Relaxed structures from a DFT study of these cases:
- MoCl5 adsorbed on a full inhibitor layer of acetylacetone (enol) (bound by Hacac → C5H7O2* + ½ H2; 3.4 per nm²) on bare TiN(100)
- the reaction MoCl5 → MoCl4* + Cl* at a full inhibitor layer of acetylacetone (enol) (bound by Hacac → C5H7O2* + ½ H2; 3.4 per nm²) on bare TiN(100)
- the reaction [C5H7O2]* + MoCl5 → Cl* + [C5H7O2]MoCl4* at a full inhibitor layer of acetylacetone (enol) (bound by Hacac → C5H7O2* + ½ H2; 3.4 per nm²) on bare TiN(100)
- MoCl5 adsorbed on a full inhibitor layer of acetylacetone (enol) (bound by Hacac → C5H7O2* + ½ H2; 3.4 per nm²), less one molecule per cell, on bare TiN(100)
- the reaction MoCl5 → MoCl4* + Cl* at a full inhibitor layer of acetylacetone (enol) (bound by Hacac → C5H7O2* + ½ H2; 3.4 per nm²), less one molecule per cell, on bare TiN(100)

They can include metastable forms and reference structures, such as a clean host or a free molecule. Learned potentials proposed many of the starting structures, and made any amorphous part.

A slab (C30Cl5H42MoN80O12Ti80, net moment 2 μB), relaxed in r2SCAN+rVV10 with the first 80 atoms held:
250
Lattice="13.3585 0 0 0 13.3585 0 0 0 30" pbc="T T F"
N 0 0 6
N 6.679 0 6
Ti 4.676 0.668 6
Ti 11.355 0.668 6
N 2.672 1.336 6
N 9.351 1.336 6
Ti 0.668 2.004 6
Ti 7.347 2.004 6
N 5.343 2.672 6
N 12.023 2.672 6
Ti 3.34 3.34 6
Ti 10.019 3.34 6
N 1.336 4.008 6
N 8.015 4.008 6
Ti 6.011 4.676 6
Ti 12.691 4.676 6
N 4.008 5.343 6
N 10.687 5.343 6
Ti 2.004 6.011 6
Ti 8.683 6.011 6
N 0 6.679 6
N 6.679 6.679 6
Ti 4.676 7.347 6
Ti 11.355 7.347 6
N 2.672 8.015 6
N 9.351 8.015 6
Ti 0.668 8.683 6
Ti 7.347 8.683 6
N 5.343 9.351 6
N 12.023 9.351 6
Ti 3.34 10.019 6
Ti 10.019 10.019 6
N 1.336 10.687 6
N 8.015 10.687 6
Ti 6.011 11.355 6
Ti 12.691 11.355 6
N 4.008 12.023 6
N 10.687 12.023 6
Ti 2.004 12.691 6
Ti 8.683 12.691 6
Ti 0 0 8.112
Ti 6.679 0 8.112
N 4.676 0.668 8.112
N 11.355 0.668 8.112
Ti 2.672 1.336 8.112
Ti 9.351 1.336 8.112
N 0.668 2.004 8.112
N 7.347 2.004 8.112
Ti 5.343 2.672 8.112
Ti 12.023 2.672 8.112
N 3.34 3.34 8.112
N 10.019 3.34 8.112
Ti 1.336 4.008 8.112
Ti 8.015 4.008 8.112
N 6.011 4.676 8.112
N 12.691 4.676 8.112
Ti 4.008 5.343 8.112
Ti 10.687 5.343 8.112
N 2.004 6.011 8.112
N 8.683 6.011 8.112
Ti 0 6.679 8.112
Ti 6.679 6.679 8.112
N 4.676 7.347 8.112
N 11.355 7.347 8.112
Ti 2.672 8.015 8.112
Ti 9.351 8.015 8.112
N 0.668 8.683 8.112
N 7.347 8.683 8.112
Ti 5.343 9.351 8.112
Ti 12.023 9.351 8.112
N 3.34 10.019 8.112
N 10.019 10.019 8.112
Ti 1.336 10.687 8.112
Ti 8.015 10.687 8.112
N 6.011 11.355 8.112
N 12.691 11.355 8.112
Ti 4.008 12.023 8.112
Ti 10.687 12.023 8.112
N 2.004 12.691 8.112
N 8.683 12.691 8.112
N 6.679 0.002 10.241
N 13.357 0.002 10.242
Ti 4.639 0.657 10.219
Ti 11.319 0.658 10.222
Ti 0.7 2.004 10.227
Ti 7.381 2.004 10.227
N 5.343 2.671 10.237
N 12.022 2.671 10.238
Ti 3.308 3.336 10.228
Ti 9.988 3.335 10.233
Ti 6.045 4.686 10.215
Ti 12.723 4.686 10.215
N 4.008 5.34 10.24
N 10.687 5.34 10.243
Ti 1.981 6.021 10.221
Ti 8.662 6.021 10.225
Ti 4.672 7.352 10.229
Ti 11.349 7.351 10.23
Ti 0.695 8.669 10.22
Ti 7.376 8.668 10.222
N 5.345 9.351 10.24
N 12.023 9.351 10.241
Ti 3.315 10.038 10.223
Ti 9.993 10.037 10.225
Ti 6.018 11.35 10.231
Ti 12.696 11.35 10.232
Ti 2.027 12.681 10.227
Ti 8.707 12.682 10.228
N 2.672 1.333 10.269
N 9.352 1.333 10.271
N 1.335 4.011 10.26
N 8.015 4.011 10.262
N 6.672 6.686 10.259
N 13.351 6.686 10.26
N 2.679 8.016 10.259
N 9.358 8.016 10.262
N 1.33 10.687 10.264
N 8.01 10.687 10.264
N 4.016 12.018 10.264
N 10.695 12.018 10.264
Ti 5.337 2.671 12.207
Ti 12.019 2.67 12.213
Ti 4.008 5.349 12.22
Ti 10.687 5.349 12.225
Ti 5.345 9.351 12.22
Ti 12.023 9.351 12.221
Ti 0.001 13.347 12.218
Ti 6.68 13.35 12.217
N 4.702 0.675 12.319
N 11.38 0.675 12.323
N 0.655 1.996 12.331
N 7.332 1.996 12.336
N 5.982 4.672 12.302
N 12.663 4.674 12.3
N 2.017 6.01 12.296
N 8.696 6.009 12.302
N 4.674 7.345 12.322
N 11.352 7.345 12.325
N 0.657 8.684 12.284
N 7.336 8.685 12.29
N 3.357 10.014 12.293
N 10.034 10.013 12.298
N 6.015 11.354 12.326
N 12.695 11.353 12.328
N 1.989 12.689 12.302
N 8.669 12.692 12.305
Ti 2.671 1.335 12.438
Ti 9.352 1.335 12.443
N 3.353 3.352 12.358
N 10.033 3.351 12.362
Ti 1.34 4.007 12.401
Ti 8.016 4.005 12.401
Ti 0.004 6.68 12.412
Ti 6.684 6.677 12.405
Ti 2.68 8.013 12.42
Ti 9.356 8.016 12.431
Ti 1.34 10.679 12.437
Ti 8.018 10.681 12.436
Ti 4.008 12.025 12.427
Ti 10.685 12.026 12.427
O 2.639 8.026 14.347
O 2.791 1.226 14.386
O 9.464 1.248 14.406
O 1.054 4.183 14.352
O 7.727 4.168 14.363
O 6.595 6.769 14.387
O 13.275 6.795 14.385
O 9.302 8.041 14.366
O 1.362 10.603 14.369
O 8.028 10.633 14.377
O 4.044 12.016 14.376
O 10.715 12.019 14.375
H 12.186 2.266 14.79
H 5.59 2.197 14.858
C 0.075 3.96 15.141
H 0.51 1.857 15.153
H 7.279 1.863 15.236
C 6.776 3.945 15.182
C 13.058 2.536 15.407
C 3.32 1.281 15.548
C 6.441 2.513 15.48
C 6.099 6.324 15.471
C 12.78 6.335 15.468
C 10.002 1.289 15.565
H 3.434 3.401 15.638
C 2.317 8.054 15.577
C 8.987 8.089 15.598
C 1.455 10.413 15.624
C 8.126 10.454 15.632
C 4.239 12.311 15.598
C 10.944 12.325 15.588
H 9.809 3.406 15.701
C 6.044 4.962 15.806
C 12.709 4.973 15.779
H 3.266 6.166 15.903
H 9.95 6.212 15.946
H 4.902 8.028 15.923
H 12.131 10.585 15.947
H 11.601 8.041 15.971
H 5.462 10.6 15.968
H 0.466 12.269 16.02
H 7.102 12.292 16.026
C 10.712 0.231 16.144
C 3.992 0.213 16.156
C 1.83 9.2 16.217
C 8.502 9.242 16.231
C 3.16 2.567 16.29
H 1.576 6.207 16.344
H 12.738 2.395 16.44
C 9.799 2.539 16.365
H 8.254 6.241 16.372
C 2.498 6.792 16.357
C 9.173 6.831 16.394
C 5.599 7.356 16.431
H 6.114 2.371 16.51
H 2.106 2.711 16.534
C 12.297 7.35 16.453
C 4.696 11.188 16.477
C 11.406 11.208 16.473
C 1.162 11.585 16.504
C 7.834 11.64 16.503
H 3.849 10.515 16.643
H 8.746 12.229 16.631
H 5.435 4.686 16.659
H 12.135 4.683 16.652
H 6.45 7.97 16.734
H 10.546 10.568 16.691
H 2.078 12.152 16.686
H 8.811 2.512 16.836
H 13.157 7.947 16.765
H 4.264 0.354 17.195
H 11.053 0.385 17.161
H 3.717 2.59 17.224
H 10.534 2.645 17.162
H 5.135 6.923 17.313
H 11.845 6.894 17.33
H 1.746 9.15 17.296
H 8.424 9.2 17.311
H 2.735 6.985 17.402
H 9.41 7.035 17.437
H 5.056 11.535 17.442
H 11.819 11.57 17.411
H 0.781 11.284 17.477
H 7.488 11.348 17.494
Cl 0.549 0.764 18.368
Cl 1.732 4.598 18.758
Cl 12.078 3.366 19.131
Mo 0.972 2.63 19.627
Cl 3.213 1.878 19.908
Cl 0.532 2.556 21.822

A slab (C30Cl5H42MoN80O12Ti80, net moment 2 μB), relaxed in r2SCAN+rVV10 with the first 80 atoms held:
250
Lattice="13.3585 0 0 0 13.3585 0 0 0 30" pbc="T T F"
N 0 0 6
N 6.679 0 6
Ti 4.676 0.668 6
Ti 11.355 0.668 6
N 2.672 1.336 6
N 9.351 1.336 6
Ti 0.668 2.004 6
Ti 7.347 2.004 6
N 5.343 2.672 6
N 12.023 2.672 6
Ti 3.34 3.34 6
Ti 10.019 3.34 6
N 1.336 4.008 6
N 8.015 4.008 6
Ti 6.011 4.676 6
Ti 12.691 4.676 6
N 4.008 5.343 6
N 10.687 5.343 6
Ti 2.004 6.011 6
Ti 8.683 6.011 6
N 0 6.679 6
N 6.679 6.679 6
Ti 4.676 7.347 6
Ti 11.355 7.347 6
N 2.672 8.015 6
N 9.351 8.015 6
Ti 0.668 8.683 6
Ti 7.347 8.683 6
N 5.343 9.351 6
N 12.023 9.351 6
Ti 3.34 10.019 6
Ti 10.019 10.019 6
N 1.336 10.687 6
N 8.015 10.687 6
Ti 6.011 11.355 6
Ti 12.691 11.355 6
N 4.008 12.023 6
N 10.687 12.023 6
Ti 2.004 12.691 6
Ti 8.683 12.691 6
Ti 0 0 8.112
Ti 6.679 0 8.112
N 4.676 0.668 8.112
N 11.355 0.668 8.112
Ti 2.672 1.336 8.112
Ti 9.351 1.336 8.112
N 0.668 2.004 8.112
N 7.347 2.004 8.112
Ti 5.343 2.672 8.112
Ti 12.023 2.672 8.112
N 3.34 3.34 8.112
N 10.019 3.34 8.112
Ti 1.336 4.008 8.112
Ti 8.015 4.008 8.112
N 6.011 4.676 8.112
N 12.691 4.676 8.112
Ti 4.008 5.343 8.112
Ti 10.687 5.343 8.112
N 2.004 6.011 8.112
N 8.683 6.011 8.112
Ti 0 6.679 8.112
Ti 6.679 6.679 8.112
N 4.676 7.347 8.112
N 11.355 7.347 8.112
Ti 2.672 8.015 8.112
Ti 9.351 8.015 8.112
N 0.668 8.683 8.112
N 7.347 8.683 8.112
Ti 5.343 9.351 8.112
Ti 12.023 9.351 8.112
N 3.34 10.019 8.112
N 10.019 10.019 8.112
Ti 1.336 10.687 8.112
Ti 8.015 10.687 8.112
N 6.011 11.355 8.112
N 12.691 11.355 8.112
Ti 4.008 12.023 8.112
Ti 10.687 12.023 8.112
N 2.004 12.691 8.112
N 8.683 12.691 8.112
N -0.001 0.002 10.242
N 6.679 0.002 10.241
Ti 4.64 0.657 10.219
Ti 11.319 0.658 10.222
Ti 0.7 2.004 10.227
Ti 7.381 2.004 10.227
N 5.343 2.671 10.237
N 12.022 2.671 10.239
Ti 3.308 3.335 10.228
Ti 9.989 3.335 10.232
Ti 6.046 4.686 10.215
Ti 12.724 4.687 10.216
N 4.009 5.34 10.239
N 10.687 5.34 10.241
Ti 1.98 6.021 10.22
Ti 8.66 6.021 10.224
Ti 4.673 7.352 10.228
Ti 11.35 7.352 10.23
Ti 0.695 8.668 10.221
Ti 7.376 8.668 10.223
N 5.345 9.351 10.24
N 12.023 9.351 10.241
Ti 3.315 10.039 10.222
Ti 9.993 10.038 10.225
Ti 6.018 11.349 10.232
Ti 12.696 11.35 10.232
Ti 2.027 12.681 10.227
Ti 8.707 12.682 10.229
N 2.672 1.333 10.269
N 9.352 1.333 10.271
N 1.335 4.011 10.26
N 8.015 4.01 10.261
N 6.672 6.685 10.26
N 13.35 6.685 10.261
N 2.679 8.016 10.259
N 9.358 8.016 10.263
N 1.33 10.687 10.264
N 8.01 10.687 10.265
N 4.016 12.018 10.264
N 10.695 12.018 10.265
Ti 5.338 2.671 12.207
Ti 12.02 2.671 12.213
Ti 4.006 5.35 12.218
Ti 10.685 5.35 12.222
Ti 5.345 9.351 12.22
Ti 12.023 9.351 12.221
Ti 0.001 13.348 12.219
Ti 6.681 13.35 12.217
N 4.702 0.676 12.319
N 11.381 0.675 12.323
N 0.656 1.996 12.332
N 7.333 1.996 12.336
N 5.982 4.671 12.303
N 12.662 4.673 12.302
N 2.017 6.01 12.294
N 8.696 6.008 12.301
N 4.674 7.345 12.321
N 11.352 7.345 12.324
N 0.656 8.684 12.285
N 7.335 8.685 12.292
N 3.357 10.014 12.293
N 10.034 10.014 12.298
N 6.016 11.354 12.327
N 12.695 11.353 12.329
N 1.99 12.689 12.302
N 8.669 12.692 12.306
Ti 2.672 1.335 12.438
Ti 9.353 1.336 12.443
N 3.354 3.352 12.357
N 10.034 3.352 12.36
Ti 1.341 4.006 12.401
Ti 8.017 4.004 12.401
Ti 0.004 6.68 12.417
Ti 6.684 6.676 12.41
Ti 2.681 8.013 12.419
Ti 9.357 8.016 12.43
Ti 1.34 10.679 12.438
Ti 8.018 10.681 12.438
Ti 4.008 12.025 12.427
Ti 10.685 12.026 12.427
O 2.646 8.026 14.344
O 2.799 1.229 14.387
O 9.472 1.25 14.406
O 1.072 4.183 14.351
O 7.742 4.164 14.362
O 6.599 6.756 14.391
O 13.281 6.785 14.387
O 9.308 8.039 14.363
O 1.365 10.601 14.37
O 8.032 10.63 14.379
O 4.044 12.017 14.374
O 10.716 12.021 14.377
H 12.229 2.268 14.81
H 5.629 2.194 14.881
H 0.55 1.858 15.178
C 6.81 3.94 15.203
C 0.113 3.96 15.164
H 7.316 1.86 15.258
C 13.098 2.538 15.433
C 3.343 1.289 15.542
C 6.479 2.509 15.504
C 6.129 6.318 15.489
C 12.813 6.333 15.486
C 10.028 1.301 15.556
H 3.479 3.408 15.617
C 2.342 8.06 15.578
C 9.01 8.091 15.599
C 1.476 10.417 15.625
C 8.147 10.455 15.633
C 4.255 12.317 15.593
C 10.961 12.334 15.585
H 9.874 3.422 15.672
C 6.095 4.96 15.843
C 12.766 4.976 15.819
H 3.298 6.175 15.9
H 9.988 6.222 15.947
H 4.935 8.025 15.942
H 12.159 10.603 15.943
H 11.624 8.036 15.98
H 5.488 10.612 15.955
H 0.503 12.283 16.02
H 7.136 12.301 16.027
C 4.017 0.222 16.148
C 10.741 0.244 16.136
C 1.861 9.208 16.219
C 8.532 9.247 16.233
C 3.199 2.581 16.276
C 9.845 2.562 16.344
H 1.611 6.214 16.356
H 8.292 6.237 16.372
C 2.533 6.8 16.36
C 9.207 6.835 16.395
C 5.635 7.356 16.447
H 6.152 2.367 16.534
H 12.775 2.396 16.465
H 2.149 2.739 16.526
C 12.331 7.357 16.463
C 4.722 11.195 16.469
C 11.43 11.221 16.469
C 1.189 11.59 16.506
C 7.861 11.643 16.506
H 3.879 10.518 16.637
H 8.776 12.224 16.64
H 5.506 4.688 16.711
H 12.211 4.69 16.706
H 6.488 7.971 16.742
H 10.575 10.574 16.688
H 2.108 12.146 16.698
H 8.855 2.559 16.811
H 13.189 7.967 16.757
H 11.094 0.404 17.148
H 10.579 2.663 17.142
H 4.301 0.367 17.184
H 3.763 2.605 17.206
H 5.177 6.927 17.334
H 1.79 9.163 17.299
H 8.467 9.209 17.314
H 11.894 6.909 17.351
H 2.779 6.996 17.402
H 9.442 7.04 17.438
H 5.086 11.543 17.433
H 11.843 11.585 17.407
H 0.797 11.289 17.475
H 7.508 11.351 17.494
Cl 0.621 0.762 18.384
Cl 1.755 4.618 18.756
Cl 12.121 3.345 19.135
Mo 1.027 2.64 19.63
Cl 3.282 1.926 19.898
Cl 0.595 2.568 21.826

A slab (C30Cl5H42MoN80O12Ti80, net moment 2.7 μB), relaxed in r2SCAN+rVV10 with the first 80 atoms held:
250
Lattice="13.3585 0 0 0 13.3585 0 0 0 30" pbc="T T F"
N 0 0 6
N 6.679 0 6
Ti 4.676 0.668 6
Ti 11.355 0.668 6
N 2.672 1.336 6
N 9.351 1.336 6
Ti 0.668 2.004 6
Ti 7.347 2.004 6
N 5.343 2.672 6
N 12.023 2.672 6
Ti 3.34 3.34 6
Ti 10.019 3.34 6
N 1.336 4.008 6
N 8.015 4.008 6
Ti 6.011 4.676 6
Ti 12.691 4.676 6
N 4.008 5.343 6
N 10.687 5.343 6
Ti 2.004 6.011 6
Ti 8.683 6.011 6
N 0 6.679 6
N 6.679 6.679 6
Ti 4.676 7.347 6
Ti 11.355 7.347 6
N 2.672 8.015 6
N 9.351 8.015 6
Ti 0.668 8.683 6
Ti 7.347 8.683 6
N 5.343 9.351 6
N 12.023 9.351 6
Ti 3.34 10.019 6
Ti 10.019 10.019 6
N 1.336 10.687 6
N 8.015 10.687 6
Ti 6.011 11.355 6
Ti 12.691 11.355 6
N 4.008 12.023 6
N 10.687 12.023 6
Ti 2.004 12.691 6
Ti 8.683 12.691 6
Ti 0 0 8.112
Ti 6.679 0 8.112
N 4.676 0.668 8.112
N 11.355 0.668 8.112
Ti 2.672 1.336 8.112
Ti 9.351 1.336 8.112
N 0.668 2.004 8.112
N 7.347 2.004 8.112
Ti 5.343 2.672 8.112
Ti 12.023 2.672 8.112
N 3.34 3.34 8.112
N 10.019 3.34 8.112
Ti 1.336 4.008 8.112
Ti 8.015 4.008 8.112
N 6.011 4.676 8.112
N 12.691 4.676 8.112
Ti 4.008 5.343 8.112
Ti 10.687 5.343 8.112
N 2.004 6.011 8.112
N 8.683 6.011 8.112
Ti 0 6.679 8.112
Ti 6.679 6.679 8.112
N 4.676 7.347 8.112
N 11.355 7.347 8.112
Ti 2.672 8.015 8.112
Ti 9.351 8.015 8.112
N 0.668 8.683 8.112
N 7.347 8.683 8.112
Ti 5.343 9.351 8.112
Ti 12.023 9.351 8.112
N 3.34 10.019 8.112
N 10.019 10.019 8.112
Ti 1.336 10.687 8.112
Ti 8.015 10.687 8.112
N 6.011 11.355 8.112
N 12.691 11.355 8.112
Ti 4.008 12.023 8.112
Ti 10.687 12.023 8.112
N 2.004 12.691 8.112
N 8.683 12.691 8.112
N 0.001 0.002 10.238
Ti 4.64 0.653 10.223
Ti 11.32 0.656 10.216
Ti 0.701 2.006 10.221
Ti 7.383 2.004 10.22
N 5.344 2.671 10.234
N 12.023 2.671 10.233
Ti 3.307 3.334 10.219
Ti 9.987 3.333 10.224
Ti 6.046 4.688 10.215
Ti 12.723 4.687 10.209
N 4.01 5.347 10.241
N 10.685 5.34 10.237
Ti 1.983 6.024 10.217
Ti 8.657 6.025 10.227
Ti 4.683 7.379 10.238
Ti 11.351 7.351 10.224
Ti 0.699 8.675 10.218
Ti 7.352 8.67 10.244
N 12.023 9.351 10.236
Ti 3.337 10.037 10.244
Ti 9.991 10.03 10.222
Ti 6.005 11.326 10.243
Ti 12.694 11.351 10.226
Ti 2.032 12.678 10.231
Ti 8.707 12.681 10.227
N 6.677 13.354 10.245
N 2.672 1.332 10.261
N 9.353 1.33 10.267
N 1.335 4.013 10.257
N 8.015 4.01 10.254
N 6.67 6.683 10.275
N 13.351 6.688 10.252
N 2.681 8.019 10.265
N 9.351 8.014 10.265
N 5.344 9.352 10.263
N 1.337 10.689 10.265
N 8.007 10.685 10.269
N 4.017 12.02 10.282
N 10.694 12.015 10.259
Ti 5.339 2.673 12.2
Ti 12.02 2.672 12.202
Ti 4 5.345 12.211
Ti 10.688 5.348 12.216
Ti 12.022 9.349 12.214
Ti 0.001 13.352 12.214
Ti 6.685 13.355 12.216
N 4.7 0.683 12.328
N 11.385 0.674 12.315
N 0.647 2.001 12.328
N 7.336 1.988 12.323
N 10.04 3.348 12.345
N 3.354 3.362 12.34
N 5.986 4.66 12.306
N 12.66 4.673 12.293
N 2.015 6.009 12.292
N 8.695 5.999 12.309
N 4.668 7.326 12.317
N 11.349 7.344 12.319
N 0.651 8.689 12.277
N 7.346 8.67 12.289
N 3.338 10.03 12.289
N 10.04 10.008 12.288
N 6.017 11.377 12.323
N 12.698 11.354 12.318
N 1.991 12.699 12.315
N 8.675 12.693 12.307
Ti 9.367 1.323 12.434
Ti 2.66 1.356 12.412
Ti 1.33 4.017 12.397
Ti 8.033 3.986 12.386
Ti 0.003 6.68 12.395
Ti 2.662 8.011 12.434
Ti 9.356 8.005 12.438
Ti 5.345 9.355 12.425
Ti 1.333 10.688 12.441
Ti 8.039 10.685 12.438
Ti 10.694 12.024 12.414
Ti 6.677 6.649 12.458
Ti 4.003 12.054 12.49
O 7.834 4.003 14.34
O 1.046 4.174 14.349
O 2.532 8.021 14.35
O 9.546 1.244 14.405
O 2.741 1.384 14.361
O 13.29 6.765 14.352
O 9.304 8.013 14.364
O 1.331 10.634 14.364
O 8.141 10.623 14.358
O 10.748 11.994 14.363
O 6.595 6.562 14.452
O 3.999 12.158 14.476
Cl 5.318 9.369 14.691
H 5.775 1.939 14.888
H 12.306 2.187 15.002
H 7.484 1.649 15.199
C 6.919 3.72 15.183
C 0.11 3.967 15.192
H 0.658 1.897 15.3
H 3.502 3.63 15.424
C 12.772 6.342 15.435
C 3.306 1.513 15.498
C 6.64 2.275 15.476
C 10.073 1.258 15.568
C 13.181 2.541 15.563
C 6.201 6.074 15.558
C 2.265 8.09 15.587
C 8.979 8.055 15.597
C 8.125 10.415 15.608
C 1.407 10.452 15.623
C 10.935 12.26 15.589
H 10.058 3.389 15.711
C 4.113 12.509 15.695
C 12.721 4.986 15.79
H 11.559 8.044 15.81
C 6.191 4.698 15.851
H 3.136 6.16 15.882
H 9.981 6.2 15.944
H 12.091 10.5 15.952
H 0.272 12.22 16.02
H 7.037 12.217 15.953
C 10.721 0.166 16.158
C 3.916 0.459 16.166
C 3.246 2.857 16.151
C 1.788 9.25 16.223
C 8.472 9.2 16.219
H 4.894 7.583 16.322
C 9.927 2.524 16.364
H 8.294 6.189 16.387
C 2.472 6.849 16.404
C 9.195 6.804 16.395
C 12.249 7.394 16.354
H 6.359 2.122 16.518
H 2.233 3.075 16.493
H 5.377 10.99 16.532
C 11.344 11.112 16.461
C 1.077 11.643 16.476
C 7.771 11.594 16.466
H 1.94 12.309 16.523
H 12.928 2.446 16.619
H 1.52 6.332 16.556
C 5.752 6.999 16.645
H 10.474 10.468 16.618
H 8.663 12.21 16.612
H 5.636 4.394 16.727
H 12.13 4.726 16.659
H 13.091 8.018 16.662
H 3.691 10.683 16.703
C 4.433 11.481 16.74
H 8.915 2.593 16.772
H 6.538 7.732 16.831
H 3.905 2.914 17.015
H 11.024 0.29 17.19
H 4.206 0.648 17.192
H 10.621 2.572 17.2
H 11.777 6.983 17.241
H 1.709 9.2 17.303
H 8.348 9.15 17.294
H 9.44 7.013 17.435
H 2.853 7.073 17.399
H 7.401 11.3 17.447
H 11.718 11.432 17.43
H 0.812 11.361 17.493
H 5.523 6.454 17.559
H 4.446 11.927 17.732
Cl 1.248 4.128 18.816
Cl 10.946 4.942 19.082
Cl 0.55 7.398 19.543
Mo 13.026 5.314 20.016
Cl 12.473 4.67 22.137
